Relaxed point defects in ScZr2N2 (R-3m)

Each is one defect in a periodic cell, named by the atoms that it adds and removes. Nearby atoms may have rearranged, and its site needn't be the most stable one. Unless it was free, the lattice is the bulk crystal's, which may come from another functional.

One N vacancy (N23Sc12Zr24, net moment 3.8 μB), relaxed in r2SCAN+rVV10:
59
Lattice="4.862 -8.4213 0 1.6207 6.5499 7.8105 -9.7241 -5.6142 0" pbc="T T T"
Sc 1.613 -8.422 0.003
Sc -1.625 -2.813 0.003
N -4.856 -12.172 1.302
N -6.485 -9.358 1.305
N -3.245 -9.367 1.315
N -0.002 -9.361 1.309
N 1.632 -6.551 1.314
N -8.107 -6.541 1.302
N -4.872 -6.548 1.315
N -6.488 -3.746 1.301
N -3.246 -3.743 1.309
N 0.005 -3.733 1.314
N -1.614 -0.932 1.312
Zr -1.618 -10.281 2.54
Zr -8.097 -4.675 2.541
Zr -4.851 -4.682 2.54
Zr 1.604 -4.688 2.543
Zr -4.873 -10.287 2.566
Zr -6.484 -7.498 2.566
Zr -3.292 -7.515 2.623
Zr 0.042 -7.513 2.615
Zr 3.237 -7.486 2.561
Zr -1.624 -4.628 2.615
Zr -3.228 -1.864 2.572
Zr -0.002 -1.875 2.561
Zr -3.238 -5.612 5.248
Zr 0.004 -5.612 5.239
Zr -4.857 -2.804 5.247
Zr -1.629 -2.813 5.219
Zr 1.629 -2.817 5.235
Zr 4.862 -2.807 5.243
Zr -6.479 0.001 5.248
Zr -3.25 -0.004 5.219
Zr 3.257 -0.013 5.241
Zr -1.625 2.819 5.235
Zr 1.618 2.827 5.241
Zr -0.002 -0.001 5.283
N -1.624 -6.552 6.503
N -3.24 -3.74 6.505
N -0.002 -3.732 6.519
N 3.244 -3.741 6.508
N -4.859 -0.936 6.505
N -1.608 -0.929 6.539
N 1.614 -0.929 6.527
N 4.861 -0.935 6.506
N -3.233 1.865 6.519
N 0.003 1.862 6.527
N 3.232 1.866 6.516
N 1.621 4.677 6.506
Sc -3.241 -7.485 7.808
Sc -4.855 -4.678 7.806
Sc -1.625 -4.681 7.801
Sc 1.625 -4.676 7.804
Sc -6.478 -1.865 7.806
Sc -3.235 -1.867 7.808
Sc -0.002 -1.946 7.773
Sc -4.866 0.933 7.801
Sc -1.686 0.971 7.773
Sc 1.685 0.973 7.775
